Relaxed structures: amorphous La0.6Si0.4O1.46N0.16 on GaN

The learned potential PET-MAD made the insulator by melting and quenching. DFT then relaxed each cell, the stacks only partly.

A periodic stack with two interfaces, and hydrogen caps where the channel is cut (Ga120H18La24N128O65Si16), relaxed in r2SCAN:
371
Lattice="9.5674 5.5237 0 -9.5674 5.5237 0 0 0 47.3131" pbc="T T T"
Ga 4.917 2.906 0
Ga 6.315 5.359 0.037
Ga -6.35 5.54 0.017
Ga -0.043 5.612 0.039
Ga 4.776 8.262 0.017
Ga -3.236 5.5 0.107
Ga -9.487 5.56 0.094
Ga 1.571 8.305 0.128
N 3.238 1.91 0.504
N -1.608 4.553 0.541
N 1.538 4.653 0.607
N 6.342 7.273 0.591
N 3.156 7.37 0.618
N -0.099 7.47 0.615
N 0.025 1.858 0.659
N -7.928 4.616 0.703
N -4.803 4.581 0.72
N 4.669 4.659 0.74
N 8.04 4.693 0.708
N -3.19 7.326 0.708
Ga 3.197 1.859 2.533
Ga 0.004 1.849 2.587
Ga -7.966 4.608 2.633
Ga -4.791 4.599 2.629
Ga -1.593 4.587 2.559
Ga 1.597 4.606 2.558
Ga 4.764 4.614 2.635
Ga 7.984 4.616 2.629
Ga 6.377 7.349 2.561
Ga -3.19 7.361 2.629
Ga -0.021 7.382 2.592
Ga 3.193 7.355 2.581
N 0 0 3.237
N -4.784 2.762 3.237
N -1.595 2.762 3.237
N 1.595 2.762 3.237
N 4.784 2.762 3.237
N -6.378 5.524 3.237
N -3.189 5.524 3.237
N 0 5.524 3.237
N 3.189 5.524 3.237
N 6.378 5.524 3.237
N -1.595 8.286 3.237
N 1.595 8.286 3.237
Ga 0 0 5.194
Ga -4.784 2.762 5.194
Ga -1.595 2.762 5.194
Ga 1.595 2.762 5.194
Ga 4.784 2.762 5.194
Ga -6.378 5.524 5.194
Ga -3.189 5.524 5.194
Ga 0 5.524 5.194
Ga 3.189 5.524 5.194
Ga 6.378 5.524 5.194
Ga -1.595 8.286 5.194
Ga 1.595 8.286 5.194
N -3.189 1.841 5.835
N 0 1.841 5.835
N 3.189 1.841 5.835
N -7.973 4.603 5.835
N -4.784 4.603 5.835
N -1.595 4.603 5.835
N 1.595 4.603 5.835
N 4.784 4.603 5.835
N 7.973 4.603 5.835
N -3.189 7.365 5.835
N 0 7.365 5.835
N 3.189 7.365 5.835
Ga -3.189 1.841 7.792
Ga 0 1.841 7.792
Ga 3.189 1.841 7.792
Ga -7.973 4.603 7.792
Ga -4.784 4.603 7.792
Ga -1.595 4.603 7.792
Ga 1.595 4.603 7.792
Ga 4.784 4.603 7.792
Ga 7.973 4.603 7.792
Ga -3.189 7.365 7.792
Ga 0 7.365 7.792
Ga 3.189 7.365 7.792
N 0 0 8.432
N -4.784 2.762 8.432
N -1.595 2.762 8.432
N 1.595 2.762 8.432
N 4.784 2.762 8.432
N -6.378 5.524 8.432
N -3.189 5.524 8.432
N 0 5.524 8.432
N 3.189 5.524 8.432
N 6.378 5.524 8.432
N -1.595 8.286 8.432
N 1.595 8.286 8.432
Ga 0 0 10.389
Ga -4.784 2.762 10.389
Ga -1.595 2.762 10.389
Ga 1.595 2.762 10.389
Ga 4.784 2.762 10.389
Ga -6.378 5.524 10.389
Ga -3.189 5.524 10.389
Ga 0 5.524 10.389
Ga 3.189 5.524 10.389
Ga 6.378 5.524 10.389
Ga -1.595 8.286 10.389
Ga 1.595 8.286 10.389
N -3.189 1.841 11.029
N 0 1.841 11.029
N 3.189 1.841 11.029
N -7.973 4.603 11.029
N -4.784 4.603 11.029
N -1.595 4.603 11.029
N 1.595 4.603 11.029
N 4.784 4.603 11.029
N 7.973 4.603 11.029
N -3.189 7.365 11.029
N 0 7.365 11.029
N 3.189 7.365 11.029
H -3.189 1.841 12.049
H 0 1.841 12.049
H 3.189 1.841 12.049
H -7.973 4.603 12.049
H -1.595 4.603 12.049
H 4.784 4.603 12.049
H -3.189 7.365 12.049
H 0 7.365 12.049
H 3.189 7.365 12.049
H -3.189 1.841 16.009
H 0 1.841 16.009
H 3.189 1.841 16.009
H -7.973 4.603 16.009
H -1.595 4.603 16.009
H 4.784 4.603 16.009
H -3.189 7.365 16.009
H 0 7.365 16.009
H 3.189 7.365 16.009
N -3.189 1.841 17.029
N 0 1.841 17.029
N 3.189 1.841 17.029
N -7.973 4.603 17.029
N -4.784 4.603 17.029
N -1.595 4.603 17.029
N 1.595 4.603 17.029
N 4.784 4.603 17.029
N 7.973 4.603 17.029
N -3.189 7.365 17.029
N 0 7.365 17.029
N 3.189 7.365 17.029
Ga 0 0 17.669
Ga -4.784 2.762 17.669
Ga -1.595 2.762 17.669
Ga 1.595 2.762 17.669
Ga 4.784 2.762 17.669
Ga -6.378 5.524 17.669
Ga -3.189 5.524 17.669
Ga 0 5.524 17.669
Ga 3.189 5.524 17.669
Ga 6.378 5.524 17.669
Ga -1.595 8.286 17.669
Ga 1.595 8.286 17.669
N 0 0 19.626
N -4.784 2.762 19.626
N -1.595 2.762 19.626
N 1.595 2.762 19.626
N 4.784 2.762 19.626
N -6.378 5.524 19.626
N -3.189 5.524 19.626
N 0 5.524 19.626
N 3.189 5.524 19.626
N 6.378 5.524 19.626
N -1.595 8.286 19.626
N 1.595 8.286 19.626
Ga -3.189 1.841 20.266
Ga 0 1.841 20.266
Ga 3.189 1.841 20.266
Ga -7.973 4.603 20.266
Ga -4.784 4.603 20.266
Ga -1.595 4.603 20.266
Ga 1.595 4.603 20.266
Ga 4.784 4.603 20.266
Ga 7.973 4.603 20.266
Ga -3.189 7.365 20.266
Ga 0 7.365 20.266
Ga 3.189 7.365 20.266
N -3.189 1.841 22.223
N 0 1.841 22.223
N 3.189 1.841 22.223
N -7.973 4.603 22.223
N -4.784 4.603 22.223
N -1.595 4.603 22.223
N 1.595 4.603 22.223
N 4.784 4.603 22.223
N 7.973 4.603 22.223
N -3.189 7.365 22.223
N 0 7.365 22.223
N 3.189 7.365 22.223
Ga 0 0 22.863
Ga -4.784 2.762 22.863
Ga -1.595 2.762 22.863
Ga 1.595 2.762 22.863
Ga 4.784 2.762 22.863
Ga -6.378 5.524 22.863
Ga -3.189 5.524 22.863
Ga 0 5.524 22.863
Ga 3.189 5.524 22.863
Ga 6.378 5.524 22.863
Ga -1.595 8.286 22.863
Ga 1.595 8.286 22.863
N 0 0 24.82
N -4.784 2.762 24.82
N -1.595 2.762 24.82
N 1.595 2.762 24.82
N 4.784 2.762 24.82
N -6.378 5.524 24.82
N -3.189 5.524 24.82
N 0 5.524 24.82
N 3.189 5.524 24.82
N 6.378 5.524 24.82
N -1.595 8.286 24.82
N 1.595 8.286 24.82
Ga -0.023 1.838 25.417
Ga -7.974 4.604 25.399
Ga -4.77 4.608 25.439
Ga 3.19 7.366 25.384
Ga -3.206 1.854 25.514
Ga -1.602 4.605 25.517
Ga 1.607 4.632 25.469
Ga 4.797 4.599 25.458
Ga -6.356 7.329 25.46
Ga -3.19 7.353 25.549
Ga 0.015 7.376 25.535
Ga -1.606 10.113 25.463
N -4.738 4.62 27.321
N 3.187 7.328 27.251
N 1.541 10.143 27.281
N -0.027 1.849 27.383
N 4.853 4.572 27.379
N -1.612 10.108 27.393
N -3.25 1.891 27.511
N -1.564 4.593 27.473
N 1.692 4.602 27.483
N -6.393 7.235 27.455
N -3.203 7.34 27.539
N 0.077 7.385 27.546
Ga 1.611 2.723 27.715
Ga 0.001 11.019 27.905
Ga 3.369 5.604 28.033
Ga 1.774 8.366 28.04
Ga 4.602 8.361 28.036
Ga -1.607 2.77 28.129
Ga 4.709 2.767 28.111
Ga -6.387 5.282 28.085
Ga 6.385 5.536 28.065
Ga -1.588 8.28 28.15
Ga -3.208 5.433 28.242
Ga 0.027 5.509 28.162
N 3.078 9.203 29.343
O 3.85 6.046 29.753
O -0.01 11.002 29.774
O 4.256 2.953 29.875
O 0.146 5.171 29.934
O 6.843 5.668 29.875
O -1.293 2.342 29.96
O -1.564 8.25 30.005
N -3.42 5.104 30.088
Si -1.289 0.766 30.421
La 2.317 4.721 30.878
La -3.62 7.291 31.019
La -4.972 3.71 31.268
La 0.213 8.889 31.301
La -1.222 4.387 31.709
O 1.469 6.954 31.94
La 5.615 5.517 32.041
O 8.285 5.917 31.981
O 0.887 3.691 32.399
O -3.101 2.938 32.602
O 4.023 7.181 32.579
O 3.789 4.243 32.657
O -5.386 5.491 32.848
N -2.176 6.398 32.761
O -3.032 9.003 32.979
O 2.381 9.109 32.989
Si 2.521 7.434 33.062
O -7.938 6.061 33.279
Si -1.927 7.885 33.504
O -0.48 8.67 33.515
Si -6.753 5.05 33.659
La 2.376 2.93 33.938
Si -2.945 2.456 34.165
La -0.517 0.505 34.305
O 6.423 6.338 34.284
O -1.384 2.781 34.566
O 2.189 6.913 34.551
La -3.861 5.757 34.822
O -2.334 7.672 35.079
O -3.929 3.295 35.152
O -6.437 4.963 35.242
O -5.289 7.599 35.332
La 5.627 4.039 35.555
O 1.055 1.902 35.819
O 3.004 4.552 35.769
Si 2.168 5.952 35.888
O -0.875 10.246 36.13
O 0.582 5.675 36.17
La -0.397 7.991 36.383
La -0.448 3.419 36.804
La -6.829 6.52 37.033
O 2.874 6.761 37.093
O -3.529 5.871 37.194
La 5.155 7.958 37.334
O 5.48 5.539 37.434
O -2.634 8.47 37.439
N -2.149 2.256 37.665
Si -3.441 7.222 38.096
La 7.918 5.584 38.157
O -5.026 7.717 38.385
La 3.51 4.747 38.523
O 0.385 7.691 38.568
O 0.86 0.533 38.709
O 1.721 2.969 38.758
O 3.059 8.706 39.033
Si 1.841 7.647 39.337
O -2.809 7 39.601
Si 1.146 1.771 39.71
O 2.307 6.148 39.746
O -1.744 9.678 40.142
O -0.324 2.246 40.372
O 5.113 4.376 40.598
La -4.877 7.484 40.795
O 1.272 8.258 40.807
O 2.262 1.322 40.865
O -4.373 5.077 40.944
La -0.908 7.632 40.883
Si 6.633 4.664 41.117
La -6.561 4.085 41.318
N 6.902 6.363 41.299
Si -1.394 1.99 41.558
O 4.279 7.655 41.863
N -2.608 3.164 42.162
Si -3.387 4.714 42.172
Si 5.781 7.309 42.294
O -2.347 5.917 42.535
O -2.659 9.301 42.479
O -0.503 1.612 42.882
O 1.467 3.886 42.921
O -5.265 7.762 43.087
La 3.066 5.641 43.239
O -7.934 4.631 43.303
O 0.993 6.813 43.273
O -4.575 4.603 43.371
La 2.083 1.761 43.478
O 5.691 6.395 43.628
La -0.443 3.912 44.135
La -3.244 7.647 44.18
La 7.788 5.562 44.257
O -0.937 8.333 44.415
Si 0.32 7.359 44.602
Si 1.675 9.998 44.891
Si -4.839 4.551 44.983
O -1.577 2.227 45.433
O 1.279 2.828 45.416
N -6.408 5.163 45.427
O 3.157 5.509 45.398
O 1.456 8.384 45.447
O -4.669 3.061 45.533
O -9.168 5.297 45.541
O -0.114 6.034 45.506
O -3.683 5.595 45.577
N 6.362 3.785 46.022
Ga -1.616 2.632 47.215
Ga 1.562 2.815 47.206
Ga 3.138 5.537 47.196
Ga -1.772 8.447 47.291

A periodic stack with two interfaces, and hydrogen caps where the channel is cut (Ga120H18La24N128O65Si16), relaxed in r2SCAN:
371
Lattice="9.5674 5.5237 0 -9.5674 5.5237 0 0 0 46.8122" pbc="T T T"
Ga -4.678 2.81 0.028
Ga -1.395 2.868 0.023
Ga 1.425 2.857 0.009
Ga 0.002 5.321 0.015
Ga 1.612 8.291 0.048
Ga 4.779 2.764 0.083
Ga -3.236 5.532 0.082
Ga -6.431 5.556 0.113
N 0.014 7.281 0.53
N -3.075 1.89 0.607
N 3.116 1.91 0.591
N 4.772 4.632 0.589
N 3.256 7.384 0.559
N -1.621 10.075 0.604
N 0.007 1.742 0.731
N -4.834 4.63 0.69
N -1.66 4.645 0.742
N 1.67 4.656 0.733
N -3.193 7.373 0.698
N 1.554 10.119 0.699
Ga -3.163 1.848 2.567
Ga 0 1.822 2.627
Ga 3.171 1.859 2.578
Ga -4.789 4.604 2.619
Ga -1.603 4.606 2.643
Ga 1.611 4.612 2.625
Ga 4.777 4.615 2.558
Ga -0.002 7.347 2.55
Ga -3.184 7.367 2.618
Ga 3.201 7.36 2.554
Ga -1.596 10.124 2.562
Ga 1.58 10.131 2.612
N 0 0 3.237
N -4.784 2.762 3.237
N -1.595 2.762 3.237
N 1.595 2.762 3.237
N 4.784 2.762 3.237
N -6.378 5.524 3.237
N -3.189 5.524 3.237
N 0 5.524 3.237
N 3.189 5.524 3.237
N 6.378 5.524 3.237
N -1.595 8.286 3.237
N 1.595 8.286 3.237
Ga 0 0 5.194
Ga -4.784 2.762 5.194
Ga -1.595 2.762 5.194
Ga 1.595 2.762 5.194
Ga 4.784 2.762 5.194
Ga -6.378 5.524 5.194
Ga -3.189 5.524 5.194
Ga 0 5.524 5.194
Ga 3.189 5.524 5.194
Ga 6.378 5.524 5.194
Ga -1.595 8.286 5.194
Ga 1.595 8.286 5.194
N -3.189 1.841 5.835
N 0 1.841 5.835
N 3.189 1.841 5.835
N -7.973 4.603 5.835
N -4.784 4.603 5.835
N -1.595 4.603 5.835
N 1.595 4.603 5.835
N 4.784 4.603 5.835
N 7.973 4.603 5.835
N -3.189 7.365 5.835
N 0 7.365 5.835
N 3.189 7.365 5.835
Ga -3.189 1.841 7.792
Ga 0 1.841 7.792
Ga 3.189 1.841 7.792
Ga -7.973 4.603 7.792
Ga -4.784 4.603 7.792
Ga -1.595 4.603 7.792
Ga 1.595 4.603 7.792
Ga 4.784 4.603 7.792
Ga 7.973 4.603 7.792
Ga -3.189 7.365 7.792
Ga 0 7.365 7.792
Ga 3.189 7.365 7.792
N 0 0 8.432
N -4.784 2.762 8.432
N -1.595 2.762 8.432
N 1.595 2.762 8.432
N 4.784 2.762 8.432
N -6.378 5.524 8.432
N -3.189 5.524 8.432
N 0 5.524 8.432
N 3.189 5.524 8.432
N 6.378 5.524 8.432
N -1.595 8.286 8.432
N 1.595 8.286 8.432
Ga 0 0 10.389
Ga -4.784 2.762 10.389
Ga -1.595 2.762 10.389
Ga 1.595 2.762 10.389
Ga 4.784 2.762 10.389
Ga -6.378 5.524 10.389
Ga -3.189 5.524 10.389
Ga 0 5.524 10.389
Ga 3.189 5.524 10.389
Ga 6.378 5.524 10.389
Ga -1.595 8.286 10.389
Ga 1.595 8.286 10.389
N -3.189 1.841 11.029
N 0 1.841 11.029
N 3.189 1.841 11.029
N -7.973 4.603 11.029
N -4.784 4.603 11.029
N -1.595 4.603 11.029
N 1.595 4.603 11.029
N 4.784 4.603 11.029
N 7.973 4.603 11.029
N -3.189 7.365 11.029
N 0 7.365 11.029
N 3.189 7.365 11.029
H -3.189 1.841 12.049
H 0 1.841 12.049
H 3.189 1.841 12.049
H -7.973 4.603 12.049
H -1.595 4.603 12.049
H 4.784 4.603 12.049
H -3.189 7.365 12.049
H 0 7.365 12.049
H 3.189 7.365 12.049
H -3.189 1.841 16.009
H 0 1.841 16.009
H 3.189 1.841 16.009
H -7.973 4.603 16.009
H -1.595 4.603 16.009
H 4.784 4.603 16.009
H -3.189 7.365 16.009
H 0 7.365 16.009
H 3.189 7.365 16.009
N -3.189 1.841 17.029
N 0 1.841 17.029
N 3.189 1.841 17.029
N -7.973 4.603 17.029
N -4.784 4.603 17.029
N -1.595 4.603 17.029
N 1.595 4.603 17.029
N 4.784 4.603 17.029
N 7.973 4.603 17.029
N -3.189 7.365 17.029
N 0 7.365 17.029
N 3.189 7.365 17.029
Ga 0 0 17.669
Ga -4.784 2.762 17.669
Ga -1.595 2.762 17.669
Ga 1.595 2.762 17.669
Ga 4.784 2.762 17.669
Ga -6.378 5.524 17.669
Ga -3.189 5.524 17.669
Ga 0 5.524 17.669
Ga 3.189 5.524 17.669
Ga 6.378 5.524 17.669
Ga -1.595 8.286 17.669
Ga 1.595 8.286 17.669
N 0 0 19.626
N -4.784 2.762 19.626
N -1.595 2.762 19.626
N 1.595 2.762 19.626
N 4.784 2.762 19.626
N -6.378 5.524 19.626
N -3.189 5.524 19.626
N 0 5.524 19.626
N 3.189 5.524 19.626
N 6.378 5.524 19.626
N -1.595 8.286 19.626
N 1.595 8.286 19.626
Ga -3.189 1.841 20.266
Ga 0 1.841 20.266
Ga 3.189 1.841 20.266
Ga -7.973 4.603 20.266
Ga -4.784 4.603 20.266
Ga -1.595 4.603 20.266
Ga 1.595 4.603 20.266
Ga 4.784 4.603 20.266
Ga 7.973 4.603 20.266
Ga -3.189 7.365 20.266
Ga 0 7.365 20.266
Ga 3.189 7.365 20.266
N -3.189 1.841 22.223
N 0 1.841 22.223
N 3.189 1.841 22.223
N -7.973 4.603 22.223
N -4.784 4.603 22.223
N -1.595 4.603 22.223
N 1.595 4.603 22.223
N 4.784 4.603 22.223
N 7.973 4.603 22.223
N -3.189 7.365 22.223
N 0 7.365 22.223
N 3.189 7.365 22.223
Ga 0 0 22.863
Ga -4.784 2.762 22.863
Ga -1.595 2.762 22.863
Ga 1.595 2.762 22.863
Ga 4.784 2.762 22.863
Ga -6.378 5.524 22.863
Ga -3.189 5.524 22.863
Ga 0 5.524 22.863
Ga 3.189 5.524 22.863
Ga 6.378 5.524 22.863
Ga -1.595 8.286 22.863
Ga 1.595 8.286 22.863
N 0 0 24.82
N -4.784 2.762 24.82
N -1.595 2.762 24.82
N 1.595 2.762 24.82
N 4.784 2.762 24.82
N -6.378 5.524 24.82
N -3.189 5.524 24.82
N 0 5.524 24.82
N 3.189 5.524 24.82
N 6.378 5.524 24.82
N -1.595 8.286 24.82
N 1.595 8.286 24.82
Ga 3.183 1.847 25.436
Ga -1.588 4.601 25.419
Ga 1.597 4.596 25.436
Ga 7.965 4.607 25.429
Ga -3.192 1.846 25.467
Ga 0.005 1.847 25.453
Ga -4.789 4.587 25.495
Ga 4.776 4.609 25.475
Ga -3.195 7.368 25.457
Ga 0.01 7.362 25.46
Ga 3.193 7.374 25.5
Ga 1.601 10.117 25.458
N -1.579 4.595 27.331
N 1.58 4.571 27.339
N -3.172 1.846 27.419
N 0.008 1.83 27.408
N 3.173 1.854 27.354
N 4.768 4.622 27.43
N 7.956 4.598 27.355
N 0.012 7.346 27.427
N -3.209 7.367 27.431
N 1.61 10.101 27.403
N -4.791 4.566 27.497
N 3.21 7.407 27.461
Ga 0 11.032 27.933
Ga -1.574 2.766 28.009
Ga 4.744 2.778 28.014
Ga -3.163 5.503 27.974
Ga 0.018 5.491 27.957
Ga 6.384 5.522 28.017
Ga -6.397 5.551 28.012
Ga -1.599 8.281 27.977
Ga 1.588 2.765 28.054
Ga 3.144 5.538 28.108
Ga 1.599 8.264 28.125
Ga 4.826 8.227 28.181
O -2.856 5.292 29.772
N 2.603 5.691 29.834
O -6.42 5.957 29.825
O -1.444 8.508 29.809
O -0.033 10.826 29.766
O 4.533 2.685 29.876
O -1.488 2.951 29.851
O -0.089 5.07 29.864
O 6.387 5.584 29.867
N 1.714 2.874 30.007
O 1.255 8.514 29.985
O 5.011 7.928 30.085
Si 1.533 4.584 30.448
Si -0.126 9.298 30.399
Si 3.137 1.987 30.475
Si -1.602 4.471 30.471
Si 5.831 6.727 30.91
La -3.268 9.091 31.56
La -0.148 1.283 31.721
La -4.721 5.263 31.663
La 2.755 7.156 31.829
O -2.496 1.601 31.892
O 4.821 5.957 31.942
O -0.442 9.577 31.932
O 1.457 4.863 32.011
O -6.224 7.195 32.023
N -1.878 4.595 32.092
O -3.155 6.921 32.407
O -5.227 3.592 32.999
Si -1.986 5.979 33.092
O -0.669 6.803 33.506
O -0.356 2.718 33.635
O 6.631 4.164 33.615
O 0.257 0.267 33.843
La -2.828 2.968 33.872
O 2.681 6.723 34.024
La 1.159 4.725 34.288
O -2.697 5.287 34.429
La -0.746 9.104 34.397
La 4.838 5.397 34.537
Si -0.059 1.555 34.802
O 3.234 3.963 34.852
O -1.532 1.359 35.489
La 3.199 8.841 35.507
O 5.237 7.576 35.554
O 1.16 2.08 35.666
O 0.935 9.092 36.031
La 3.412 2.068 36.176
O -0.076 5.242 36.166
O -5.504 5.308 36.49
O -1.76 8.326 36.504
O 5.742 4.533 36.719
La -2.486 5.736 36.733
La 6.594 7.011 37.373
O 1.945 6.422 37.497
Si -2.989 8.884 37.454
Si 0.612 5.44 37.614
O -2.469 3.701 37.722
O -3.827 7.509 37.822
O 2.998 8.594 38.113
La 0.143 8.669 38.146
O 2.856 1.883 38.287
O 1.055 4.124 38.391
O -0.602 6.213 38.416
Si 2.953 7.075 38.664
O -2.263 9.365 38.848
La -6.181 5.33 38.853
O 4.39 6.412 38.856
O -1.237 1.15 39.05
O -8.597 5.092 39.336
La -0.995 3.667 39.622
O 1.977 7.087 40.013
Si -0.003 0.676 40.059
La 2.719 3.301 40.101
O 0.722 2.058 40.515
La 6.22 5.694 40.536
La -3.208 7.454 40.451
O -2.71 5.085 40.72
O -5.493 6.628 40.662
O 4.934 3.788 40.785
O -0.52 7.645 40.804
O -2.902 2.531 40.91
O 0.574 5.035 41.071
Si 0.755 6.647 41.06
O 8.86 5.573 41.389
Si -3.133 3.9 41.782
O 4.734 6.399 42.334
O 6.972 4.57 42.58
O 1.217 6.981 42.597
O 2.669 3.169 42.729
N -4.59 4.258 42.665
La -0.564 9.07 42.777
O -7.732 4.568 42.93
La -5.935 6.379 42.851
O -3.469 7.341 42.858
N -2.134 3.665 43.212
La 3.408 7.856 43.334
La 4.786 4.368 43.415
La 0.988 4.507 43.496
La -1.846 1.186 43.562
Si -3.536 4.185 44.08
Si -3.2 7.199 44.448
Si -8.036 4.753 44.531
O 2.922 5.523 44.823
N 0.011 10.943 44.821
O -1.808 7.949 44.904
O -4.298 3.033 45.017
N -3.347 5.609 45.002
O 6.276 5.707 44.967
O 1.657 8.688 45.037
O -6.72 5.57 45.084
O -4.512 8.042 45.056
N 0.034 3.661 45.559
Ga 3.174 5.539 46.68
Ga -0.05 11.016 46.743
Ga 6.385 5.552 46.77
Ga -1.598 8.238 46.784
